Relaxed surfaces of CuV8O20 (Amm2)

Miller indices refer to the conventional cell with roughly a = 11.4 Å, b = 7.1 Å, c = 9.4 Å. A slab's termination, or an adsorbate's site, needn't be the most stable one. Unless it was free, the lattice is the bulk crystal's, which may come from another functional.

A (001) slab (3 Cu, 60 O and 24 V atoms, net moment 3 μB), relaxed in r2SCAN with the first 34 atoms held:
87
Lattice="7.0552 0 0 0 11.4831 0 0 0 29.0299" pbc="T T F"
Cu 3.528 0 11.931
O 1.897 4.07 12.447
O 5.159 4.07 12.447
O 1.897 7.413 12.447
O 5.159 7.413 12.447
O 0 1.804 12.727
O 0 9.679 12.727
O 3.528 1.441 13.113
O 3.528 10.043 13.113
V 0 1.802 14.311
V 0 9.681 14.311
O 0 0 14.715
V 3.528 1.687 14.716
V 3.528 9.796 14.716
O 0 3.713 14.909
O 0 7.77 14.909
O 1.734 2.073 15.036
O 5.322 2.073 15.036
O 1.797 5.742 15.031
O 5.259 5.742 15.031
O 1.734 9.41 15.036
O 5.322 9.41 15.036
O 3.528 3.656 15.126
O 3.528 7.827 15.126
O 3.528 0 15.243
V 1.741 4.04 15.532
V 5.315 4.04 15.532
V 1.741 7.443 15.532
V 5.315 7.443 15.532
Cu 0 0 16.583
O 1.631 4.07 17.098
O 5.424 4.07 17.098
O 1.631 7.413 17.098
O 5.424 7.413 17.098
Cu 0 0 7.88
O 3.528 1.818 8.087
O 3.528 9.665 8.087
O 0 1.788 8.197
O 0 9.695 8.197
V 3.528 1.811 9.656
V 3.528 9.672 9.656
V 0 1.732 9.854
V 0 9.752 9.854
O 3.528 0 10.063
O 3.528 3.748 10.222
O 3.528 7.735 10.222
O 1.814 2.072 10.303
O 5.241 2.072 10.303
O 1.814 9.411 10.303
O 5.241 9.411 10.303
O 0 0 10.389
O 0 3.62 10.426
O 1.693 5.742 10.371
O 5.362 5.742 10.371
O 0 7.863 10.426
V 1.789 4.035 10.881
V 5.266 4.035 10.881
V 1.789 7.448 10.881
V 5.266 7.448 10.881
O 3.528 1.692 17.597
O 3.528 9.791 17.597
O 0 1.444 17.755
O 0 10.039 17.755
V 3.528 1.714 19.178
V 3.528 9.769 19.178
V 0 1.684 19.354
V 0 9.799 19.354
O 3.528 0 19.666
O 3.528 3.666 19.684
O 1.741 5.742 19.718
O 5.315 5.742 19.718
O 3.528 7.817 19.684
O 1.778 2.044 19.779
O 5.277 2.044 19.779
O 0 3.629 19.79
O 0 7.855 19.79
O 1.778 9.439 19.779
O 5.277 9.439 19.779
O 0 0 19.919
V 1.778 4.043 20.238
V 5.278 4.043 20.238
V 1.778 7.44 20.238
V 5.278 7.44 20.238
O 1.824 4.085 21.796
O 5.232 4.085 21.796
O 1.824 7.398 21.796
O 5.232 7.398 21.796

A (010) slab (4 Cu, 80 O and 32 V atoms, net moment 4 μB), relaxed in r2SCAN:
116
Lattice="9.3029 0 0 0 11.4831 0 0 0 28.7359" pbc="T T F"
O 0.084 4.14 7.051
O 2.303 5.742 7.084
O 0.084 7.343 7.051
O 2.244 2.446 7.328
O 2.244 9.037 7.328
V 1.592 4.124 7.493
V 1.592 7.359 7.493
O 5.906 0 8.749
O 1.866 0 8.839
Cu 9.298 0 8.8
O 8.121 1.466 8.793
O 8.121 10.017 8.793
V 2.315 1.814 9.032
O 6.124 3.319 9.009
O 6.124 8.164 9.009
V 2.315 9.669 9.032
V 6.553 1.624 9.234
O 1.696 3.896 9.224
O 1.696 7.587 9.224
V 6.553 9.859 9.234
O 3.848 1.741 9.382
O 3.848 9.743 9.382
O 6.461 5.742 10.596
O 1.467 2.048 10.713
O 8.501 3.816 10.693
V 6.02 4.019 10.73
V 6.02 7.465 10.73
O 8.501 7.667 10.693
O 1.467 9.435 10.713
O 6.465 1.796 10.949
V 0.772 3.998 10.885
O 4.468 4.088 10.929
O 4.468 7.395 10.929
V 0.772 7.485 10.885
O 6.465 9.687 10.949
O 1.011 5.742 10.991
O 3.519 1.463 12.414
O 3.519 10.02 12.414
V 1.914 1.697 12.509
V 1.914 9.786 12.509
O 1.435 0 12.58
Cu 4.699 0 12.551
O 1.413 3.649 12.606
O 6.508 3.634 12.569
O 1.413 7.834 12.606
O 6.508 7.849 12.569
V 7.097 1.76 12.747
V 7.097 9.723 12.747
O 6.567 0 12.824
O 8.68 1.703 12.792
O 8.68 9.78 12.792
O 4.259 4.056 14.102
O 4.259 7.427 14.102
O 1.714 2.085 14.328
V 5.818 4.032 14.297
V 5.818 7.451 14.297
O 1.714 9.399 14.328
O 6.366 2.085 14.408
V 1.166 4.032 14.439
O 1.656 5.742 14.372
O 6.308 5.742 14.364
V 1.166 7.451 14.439
O 6.366 9.399 14.408
O 8.911 4.056 14.634
O 8.911 7.427 14.634
O 1.915 0 15.912
O 4.029 1.703 15.944
O 4.029 9.78 15.944
V 2.445 1.76 15.989
V 2.445 9.723 15.989
O 6.064 3.649 16.13
O 6.064 7.834 16.13
Cu 0.047 0 16.185
O 6.087 0 16.156
V 6.565 1.697 16.227
O 1.856 3.634 16.166
O 1.856 7.849 16.166
V 6.565 9.786 16.227
O 8.171 1.463 16.322
O 8.171 10.02 16.322
O 5.663 5.742 17.745
O 1.813 1.796 17.787
O 9.119 4.088 17.807
O 9.119 7.395 17.807
O 1.813 9.687 17.787
V 5.423 3.998 17.851
V 5.423 7.485 17.851
O 6.118 2.048 18.023
O 3.849 3.816 18.043
V 1.369 4.019 18.006
V 1.369 7.465 18.006
O 3.849 7.667 18.043
O 6.118 9.435 18.023
O 1.81 5.742 18.14
O 8.499 1.741 19.354
O 8.499 9.743 19.354
V 1.901 1.624 19.501
O 6.348 3.896 19.512
O 6.348 7.587 19.512
V 1.901 9.859 19.501
V 6.966 1.814 19.703
O 1.473 3.319 19.727
O 1.473 8.164 19.727
V 6.966 9.669 19.703
Cu 4.647 0 19.936
O 6.517 0 19.896
O 3.47 1.466 19.943
O 3.47 10.017 19.943
O 1.255 0 19.987
V 6.243 4.124 21.243
V 6.243 7.359 21.243
O 6.896 2.446 21.408
O 6.896 9.037 21.408
O 4.736 4.14 21.684
O 6.954 5.742 21.652
O 4.736 7.343 21.684

A (102) slab (3 Cu, 60 O and 24 V atoms, net moment 3 μB), relaxed in r2SCAN with the first 45 atoms held:
87
Lattice="7.0552 0 0 -3.5276 12.3895 0 0 0 29.3399" pbc="T T F"
O 0 3.164 11.591
V 3.528 11.617 11.706
O 3.528 2.683 11.813
V -1.787 9.084 11.997
V 1.787 9.084 11.997
V 0 11.571 12.124
O 1.897 5.37 12.183
O 5.159 5.37 12.183
O -1.794 11.094 12.276
O 1.794 11.094 12.276
O 0 0.746 12.757
V 0 2.568 13.059
O 3.528 0.548 13.246
V 3.528 2.31 13.391
O -1.897 8.468 13.438
O 1.897 8.468 13.438
O 1.734 2.547 13.832
O 5.322 2.547 13.832
O 0 4.114 14.331
Cu 0 0.045 14.488
O 3.528 3.981 14.51
O 0 10.464 14.548
V 1.741 4.184 15.031
V 5.315 4.184 15.031
O 3.528 10.655 15.042
O 1.797 5.949 15.205
O 5.259 5.949 15.205
O 3.528 1.418 15.902
O 0 7.875 15.854
V 0 9.871 16.017
O 0 0.936 16.124
O 3.528 7.846 16.076
V -1.741 7.338 16.308
V 1.741 7.338 16.308
V 3.528 9.825 16.435
O 1.631 3.624 16.494
O 5.424 3.624 16.494
O -1.734 9.348 16.587
O 1.734 9.348 16.587
O 0 11.389 17.068
V 3.528 0.821 17.37
O 3.528 11.191 17.557
V 0 0.563 17.702
O -1.631 6.722 17.749
O 1.631 6.722 17.749
O 3.528 4.89 7.21
O 0 5.396 7.371
O 3.528 2.619 8.52
V 3.528 4.285 8.66
V 0 4.815 8.822
O 1.661 4.385 9.329
O 5.394 4.385 9.329
O 3.528 5.799 10.014
Cu 3.528 1.724 10.108
O 0 6.113 10.073
O 3.528 12.193 10.246
O 3.528 0.009 10.728
V 1.83 5.946 10.722
V 5.226 5.946 10.722
O -1.851 7.701 10.884
O 1.851 7.701 10.884
O 3.528 9.644 11.511
O 0 9.565 11.683
O 1.806 0.754 18.169
O 5.25 0.754 18.169
O 3.528 2.413 18.607
O 3.528 8.789 18.746
Cu 0 10.556 18.705
O 0 2.138 18.863
V 1.797 2.415 19.326
V 5.259 2.415 19.326
O 1.589 4.203 19.449
O 5.466 4.203 19.449
O 3.528 6.048 19.73
V 3.528 7.831 20.018
O 0 9.667 20.223
V 1.749 5.625 20.439
V 5.307 5.625 20.439
O 0 6.291 20.404
O 1.95 1.914 20.795
O 5.105 1.914 20.795
O -1.951 7.748 20.787
O 1.951 7.748 20.787
V 0 8.187 21.018
O 1.994 5.086 21.879
O 5.061 5.086 21.879
O 0 8.452 22.561

A (011) slab (2 Cu, 40 O and 16 V atoms, net moment 2 μB), relaxed in r2SCAN with the first 28 atoms held:
58
Lattice="5.8378 0 0 0 11.4831 0 0 0 24.5516" pbc="T T F"
O 2.375 2.073 10.096
O 2.417 5.742 10.143
O 2.375 9.41 10.096
O 4.991 1.441 10.363
V 1.984 4.04 10.401
V 1.984 7.443 10.401
O 4.991 10.043 10.363
V 3.714 1.687 11.332
O 0.67 4.07 11.26
O 0.67 7.413 11.26
V 3.714 9.796 11.332
O 3.387 3.656 11.579
O 3.387 7.827 11.579
O 3.294 0 11.65
O 1.593 1.804 12.941
O 4.509 5.742 12.901
O 1.593 9.679 12.941
O 4.543 2.073 12.954
O 4.543 9.41 12.954
V 4.144 4.04 13.249
V 4.144 7.443 13.249
V 0.33 1.802 13.898
V 0.33 9.681 13.898
O 0.009 0 14.142
O 5.692 3.713 14.259
O 2.962 4.07 14.283
O 2.962 7.413 14.283
O 5.692 7.77 14.259
O 1.342 5.742 6.459
O 1.341 2.44 6.603
O 1.341 9.043 6.603
V 0.827 4.091 7.036
V 0.827 7.392 7.036
O 5.1 4.135 7.21
O 5.1 7.348 7.21
O 3.62 1.595 7.748
O 3.62 9.888 7.748
V 2.126 1.777 8.163
V 2.126 9.706 8.163
O 1.52 0 8.316
O 1.588 3.75 8.594
O 1.588 7.734 8.594
Cu 0.06 0 9.523
Cu 4.377 0 15.347
O 0.818 1.943 15.686
O 0.818 9.54 15.686
O 0.985 5.742 15.946
V 0.545 4.009 16.097
V 0.545 7.474 16.097
O 3.501 1.461 16.191
O 3.501 10.022 16.191
V 2.039 1.651 16.901
O 5.056 4.041 16.91
O 5.056 7.442 16.91
V 2.039 9.833 16.901
O 1.786 3.285 17.423
O 1.786 8.198 17.423
O 1.716 0 17.633
